Relaxed structures from a DFT study of Al on Si's site next to a vacancy of Si in Si (Fd-3m)

They can include metastable forms and reference structures, such as a clean host or a free molecule. Learned potentials proposed many of the starting structures, and made any amorphous part.

A periodic cell (AlSi214, net moment 1 μB), relaxed in HSE06:
215
Lattice="16.3327 0 0 0 0 16.3327 0 -16.3327 0" pbc="T T T"
Si 0.681 -15.651 0.669
Si 6.123 -15.656 0.668
Si 11.568 -15.655 0.68
Si 3.398 -12.932 0.668
Si 8.845 -12.933 0.678
Si 14.289 -12.932 0.686
Si 0.676 -10.198 0.686
Si 6.122 -10.209 0.678
Si 11.568 -10.21 0.685
Si 3.399 -7.487 0.68
Si 8.845 -7.487 0.685
Si 14.292 -7.481 0.688
Si 0.68 -4.762 0.676
Si 6.123 -4.766 0.685
Si 11.574 -4.763 0.688
Si 3.404 -2.041 0.669
Si 8.857 -2.046 0.686
Si 14.293 -2.043 0.676
Si 4.767 -14.288 2.029
Si 10.211 -14.29 2.043
Si 15.659 -14.296 2.043
Si 2.042 -11.562 2.032
Si 7.487 -11.567 2.04
Si 12.935 -11.564 2.049
Si 4.764 -8.844 2.042
Si 10.211 -8.844 2.047
Si 2.038 -6.119 2.043
Si 7.49 -6.12 2.049
Si 4.76 -3.396 2.042
Si 15.658 -3.397 2.04
Si 2.052 -0.67 2.025
Si 7.493 -0.68 2.032
Si 12.936 -0.685 2.043
Si 15.654 -8.822 2.065
Si 12.936 -6.119 2.052
Si 10.232 -3.402 2.065
Si 8.852 -15.654 3.401
Si 14.289 -15.659 3.405
Si 3.41 -15.645 3.392
Si 0.681 -12.917 3.391
Si 6.126 -12.928 3.398
Si 11.573 -12.93 3.407
Si 3.4 -10.202 3.401
Si 8.848 -10.207 3.405
Si 14.293 -10.196 3.413
Si 6.125 -7.483 3.406
Si 11.574 -7.481 3.409
Si 0.681 -7.442 3.441
Si 3.397 -4.765 3.403
Si 8.858 -4.762 3.412
Si 14.303 -4.754 3.411
Si 0.695 -2.029 3.383
Si 6.137 -2.041 3.391
Si 11.611 -2.04 3.44
Si 2.051 -14.268 4.741
Si 4.787 -0.671 4.74
Si 7.492 -14.288 4.762
Si 12.938 -14.296 4.768
Si 4.766 -11.563 4.762
Si 10.216 -11.563 4.768
Si 15.653 -11.566 4.764
Si 2.035 -8.838 4.768
Si 7.492 -8.84 4.768
Si 12.941 -8.826 4.776
Si 4.759 -6.117 4.767
Si 10.228 -6.114 4.775
Si 15.661 -6.043 4.836
Si 2.052 -3.369 4.765
Si 7.489 -3.402 4.763
Si 13.009 -3.398 4.833
Si 10.216 -0.687 4.768
Si 15.689 -0.673 4.766
Si 11.595 -15.679 6.122
Si 0.71 -15.63 6.099
Si 6.128 -15.649 6.119
Si 3.405 -12.927 6.12
Si 8.858 -12.933 6.123
Si 14.296 -12.931 6.127
Si 0.678 -10.205 6.128
Si 6.121 -10.198 6.123
Si 11.578 -10.196 6.128
Si 3.376 -7.459 6.122
Si 8.858 -7.478 6.128
Si 14.301 -7.456 6.145
Si 6.123 -4.759 6.127
Si 11.596 -4.755 6.146
Si 3.426 -2.013 6.097
Si 8.849 -2.044 6.128
Si 0.657 -4.603 6.206
Si 14.44 -2.062 6.201
Si 1.957 -0.767 7.431
Si 4.73 -14.325 7.481
Si 10.222 -14.307 7.488
Si 15.655 -14.304 7.477
Si 2.038 -11.573 7.483
Si 7.479 -11.576 7.486
Si 12.931 -11.568 7.485
Si 4.747 -8.833 7.487
Si 10.222 -8.833 7.492
Si 15.653 -8.84 7.49
Si 2.009 -6.077 7.505
Si 7.486 -6.124 7.484
Si 12.986 -6.068 7.522
Si 4.751 -3.4 7.476
Si 10.213 -3.402 7.49
Si 7.482 -0.683 7.483
Si 12.976 -0.712 7.509
Al 0.331 -2.394 8.446
Si 3.335 -15.72 8.805
Si 8.845 -15.658 8.844
Si 6.104 -12.951 8.836
Si 0.676 -12.939 8.84
Si 11.564 -12.927 8.844
Si 3.396 -10.209 8.844
Si 8.848 -10.207 8.844
Si 14.291 -10.207 8.847
Si 6.128 -7.491 8.843
Si 8.847 -4.764 8.847
Si 6.115 -2.046 8.84
Si 14.283 -15.645 8.856
Si 0.672 -7.475 8.853
Si 11.592 -7.462 8.854
Si 3.409 -4.773 8.854
Si 14.365 -4.684 8.877
Si 11.577 -2.05 8.855
Si 1.937 -3.455 10.115
Si 15.601 -0.788 10.114
Si 2.023 -14.33 10.185
Si 7.471 -14.302 10.201
Si 12.918 -14.283 10.207
Si 4.752 -11.583 10.201
Si 10.198 -11.573 10.206
Si 15.651 -11.575 10.202
Si 7.481 -8.857 10.206
Si 12.927 -8.851 10.21
Si 2.038 -8.845 10.205
Si 4.771 -6.137 10.207
Si 10.203 -6.128 10.21
Si 15.648 -6.125 10.226
Si 7.48 -3.404 10.203
Si 12.926 -3.406 10.229
Si 4.726 -0.699 10.185
Si 10.208 -0.683 10.206
Si 0.646 -15.731 11.491
Si 6.099 -15.67 11.55
Si 3.384 -12.956 11.55
Si 3.325 -2.075 11.492
Si 11.566 -15.654 11.568
Si 8.835 -12.939 11.563
Si 14.289 -12.935 11.565
Si 0.676 -10.21 11.563
Si 6.115 -10.22 11.563
Si 11.563 -10.215 11.569
Si 3.401 -7.489 11.568
Si 8.84 -7.492 11.569
Si 14.279 -7.494 11.576
Si 0.683 -4.786 11.581
Si 6.119 -4.766 11.565
Si 11.558 -4.776 11.578
Si 8.843 -2.046 11.564
Si 14.268 -2.038 11.581
Si 4.755 -14.3 12.917
Si 10.2 -14.295 12.927
Si 15.65 -14.332 12.889
Si 2.036 -11.582 12.916
Si 7.48 -11.574 12.927
Si 12.929 -11.574 12.93
Si 4.759 -8.854 12.927
Si 10.205 -8.85 12.932
Si 15.65 -8.854 12.933
Si 2.041 -6.139 12.942
Si 7.48 -6.126 12.93
Si 12.925 -6.129 12.937
Si 4.723 -3.405 12.889
Si 10.2 -3.404 12.934
Si 15.645 -3.409 12.922
Si 2.023 -0.699 12.894
Si 7.473 -0.686 12.917
Si 12.916 -0.68 12.942
Si 3.388 -15.667 14.264
Si 8.837 -15.66 14.284
Si 14.288 -15.654 14.287
Si 0.671 -12.95 14.266
Si 6.117 -12.938 14.282
Si 11.564 -12.935 14.29
Si 3.395 -10.218 14.283
Si 8.842 -10.213 14.29
Si 14.287 -10.213 14.296
Si 0.676 -7.494 14.296
Si 6.12 -7.49 14.29
Si 11.565 -7.49 14.299
Si 3.4 -4.766 14.287
Si 8.841 -4.768 14.296
Si 14.289 -4.765 14.291
Si 6.104 -2.051 14.266
Si 0.674 -2.048 14.28
Si 11.56 -2.045 14.296
Si 2.039 -14.296 15.633
Si 7.483 -14.293 15.645
Si 4.762 -11.571 15.645
Si 15.653 -11.578 15.65
Si 2.039 -3.403 15.645
Si 7.477 -3.401 15.65
Si 4.758 -0.683 15.633
Si 15.652 -0.683 15.645
Si 12.931 -14.292 15.653
Si 10.207 -11.57 15.653
Si 2.039 -8.853 15.652
Si 7.484 -8.847 15.653
Si 12.931 -8.848 15.66
Si 4.763 -6.124 15.653
Si 10.207 -6.124 15.66
Si 15.65 -6.126 15.653
Si 12.929 -3.404 15.653
Si 10.202 -0.682 15.652

A periodic cell (AlSi214, charge -1, net moment 2 μB), relaxed in HSE06:
215
Lattice="16.3327 0 0 0 0 16.3327 0 -16.3327 0" pbc="T T T"
Si 0.637 -15.749 0.583
Si 3.306 -2.085 0.583
Si 6.094 -15.672 0.66
Si 11.568 -15.652 0.68
Si 3.383 -12.961 0.66
Si 8.835 -12.938 0.674
Si 14.29 -12.933 0.678
Si 0.68 -10.21 0.678
Si 6.117 -10.219 0.674
Si 11.567 -10.208 0.68
Si 3.402 -7.486 0.679
Si 8.846 -7.487 0.68
Si 14.291 -7.495 0.691
Si 0.678 -4.773 0.669
Si 6.122 -4.764 0.678
Si 11.56 -4.764 0.691
Si 8.844 -2.042 0.678
Si 14.281 -2.043 0.669
Si 4.753 -14.302 2.03
Si 10.202 -14.293 2.038
Si 15.651 -14.339 1.993
Si 2.037 -11.586 2.028
Si 7.482 -11.573 2.039
Si 12.932 -11.568 2.044
Si 4.761 -8.853 2.039
Si 15.653 -8.852 2.047
Si 10.21 -8.845 2.046
Si 2.043 -6.124 2.042
Si 7.487 -6.123 2.044
Si 12.929 -6.126 2.045
Si 4.716 -3.403 1.993
Si 10.202 -3.401 2.047
Si 15.647 -3.408 2.029
Si 2.018 -0.704 1.997
Si 7.469 -0.685 2.028
Si 12.931 -0.679 2.042
Si 3.383 -15.672 3.371
Si 8.835 -15.658 3.394
Si 14.29 -15.653 3.399
Si 0.671 -12.957 3.375
Si 6.117 -12.938 3.394
Si 11.566 -12.93 3.401
Si 3.397 -10.219 3.394
Si 8.845 -10.209 3.402
Si 14.292 -10.207 3.411
Si 0.68 -7.486 3.404
Si 6.124 -7.489 3.401
Si 11.572 -7.483 3.412
Si 3.401 -4.764 3.399
Si 8.848 -4.763 3.411
Si 14.292 -4.763 3.403
Si 6.098 -2.051 3.375
Si 0.674 -2.048 3.391
Si 11.569 -2.042 3.404
Si 2.037 -14.304 4.746
Si 4.751 -0.685 4.746
Si 7.482 -14.292 4.759
Si 12.932 -14.287 4.764
Si 4.762 -11.573 4.759
Si 10.21 -11.566 4.766
Si 15.656 -11.575 4.757
Si 2.043 -8.851 4.761
Si 7.489 -8.845 4.766
Si 12.938 -8.838 4.777
Si 4.767 -6.123 4.764
Si 10.217 -6.117 4.777
Si 15.654 -6.12 4.768
Si 2.038 -3.402 4.76
Si 7.479 -3.398 4.757
Si 12.934 -3.4 4.768
Si 10.203 -0.679 4.761
Si 15.653 -0.684 4.76
Si 0.68 -15.654 6.121
Si 6.117 -15.658 6.113
Si 11.567 -15.652 6.124
Si 3.397 -12.938 6.113
Si 8.845 -12.93 6.123
Si 14.292 -12.921 6.125
Si 0.678 -10.199 6.132
Si 6.125 -10.209 6.123
Si 11.572 -10.202 6.13
Si 3.403 -7.487 6.124
Si 8.853 -7.483 6.13
Si 14.298 -7.471 6.144
Si 0.682 -4.758 6.131
Si 6.133 -4.763 6.125
Si 11.583 -4.757 6.144
Si 3.4 -2.042 6.121
Si 8.855 -2.044 6.132
Si 14.296 -2.04 6.131
Si 4.761 -14.293 7.479
Si 10.21 -14.285 7.487
Si 15.653 -14.284 7.479
Si 2.043 -11.571 7.481
Si 7.489 -11.566 7.487
Si 12.938 -11.555 7.494
Si 4.769 -8.845 7.487
Si 10.218 -8.836 7.496
Si 15.665 -8.817 7.515
Si 2.046 -6.123 7.488
Si 7.5 -6.117 7.494
Si 12.954 -6.101 7.52
Si 4.77 -3.401 7.48
Si 10.238 -3.389 7.515
Si 15.66 -3.394 7.5
Si 2.039 -0.683 7.488
Si 7.484 -0.679 7.481
Si 12.932 -0.676 7.488
Si 3.402 -15.652 8.846
Si 8.846 -15.652 8.844
Si 14.291 -15.641 8.837
Si 0.68 -12.928 8.846
Si 6.124 -12.93 8.843
Si 11.572 -12.92 8.849
Si 3.403 -10.208 8.844
Si 8.853 -10.202 8.849
Si 6.135 -7.483 8.849
Si 3.414 -4.764 8.837
Si 6.127 -2.042 8.846
Si 14.298 -10.188 8.86
Si 11.583 -7.472 8.86
Si 0.683 -7.434 8.898
Si 8.867 -4.757 8.86
Si 14.317 -4.737 8.898
Si 0.686 -2.035 8.865
Si 11.621 -2.039 8.898
Si 2.043 -14.29 10.208
Si 7.487 -14.287 10.209
Si 12.929 -14.287 10.206
Si 4.767 -11.568 10.209
Si 10.217 -11.555 10.215
Si 15.654 -11.564 10.211
Si 2.046 -8.844 10.209
Si 7.5 -8.838 10.215
Si 12.954 -8.812 10.231
Si 4.768 -6.126 10.206
Si 10.243 -6.101 10.231
Si 2.059 -3.417 10.205
Si 7.491 -3.4 10.211
Si 4.764 -0.679 10.208
Si 10.211 -0.676 10.209
Si 15.638 -0.663 10.205
Si 15.704 -6.024 10.308
Si 13.031 -3.35 10.308
Si 0.678 -15.663 11.558
Si 6.122 -15.653 11.568
Si 11.559 -15.641 11.568
Si 3.401 -12.933 11.568
Si 8.848 -12.921 11.569
Si 14.292 -12.929 11.569
Si 0.682 -10.201 11.573
Si 6.133 -10.207 11.569
Si 11.583 -10.188 11.575
Si 3.414 -7.495 11.568
Si 8.867 -7.471 11.575
Si 14.318 -7.434 11.595
Si 6.126 -4.763 11.569
Si 11.621 -4.737 11.595
Si 3.392 -2.044 11.558
Si 8.853 -2.04 11.573
Si 0.717 -4.616 11.716
Si 14.439 -2.005 11.716
Si 4.716 -14.339 12.928
Si 10.202 -14.284 12.931
Si 15.647 -14.303 12.924
Si 2.038 -11.572 12.93
Si 7.479 -11.575 12.933
Si 12.934 -11.564 12.932
Si 4.77 -8.852 12.931
Si 10.238 -8.817 12.943
Si 15.661 -8.832 12.938
Si 2.059 -6.127 12.915
Si 7.491 -6.121 12.932
Si 4.751 -3.408 12.924
Si 10.223 -3.394 12.938
Si 1.892 -0.83 12.917
Si 7.482 -0.684 12.93
Si 12.928 -0.663 12.915
Si 13.031 -6.024 12.981
Al 16.185 -2.87 13.462
Si 3.306 -15.749 14.247
Si 8.844 -15.654 14.29
Si 14.281 -15.662 14.288
Si 6.098 -12.957 14.281
Si 0.674 -12.941 14.284
Si 11.569 -12.928 14.29
Si 3.4 -10.21 14.29
Si 8.855 -10.199 14.288
Si 14.296 -10.201 14.291
Si 0.686 -7.467 14.296
Si 6.127 -7.485 14.29
Si 11.621 -7.434 14.293
Si 3.392 -4.773 14.288
Si 8.853 -4.759 14.291
Si 14.439 -4.615 14.326
Si 6.114 -2.048 14.284
Si 11.588 -2.035 14.296
Si 1.892 -3.415 15.502
Si 15.64 -0.83 15.502
Si 2.018 -14.335 15.628
Si 7.469 -14.303 15.647
Si 4.751 -11.586 15.647
Si 15.653 -11.572 15.648
Si 2.039 -8.844 15.649
Si 7.482 -3.402 15.648
Si 4.72 -0.704 15.628
Si 10.21 -0.683 15.649
Si 12.931 -14.29 15.653
Si 10.203 -11.571 15.653
Si 7.484 -8.851 15.653
Si 12.932 -8.843 15.655
Si 4.764 -6.124 15.653
Si 10.211 -6.123 15.655
Si 15.638 -6.126 15.669
Si 12.928 -3.417 15.669
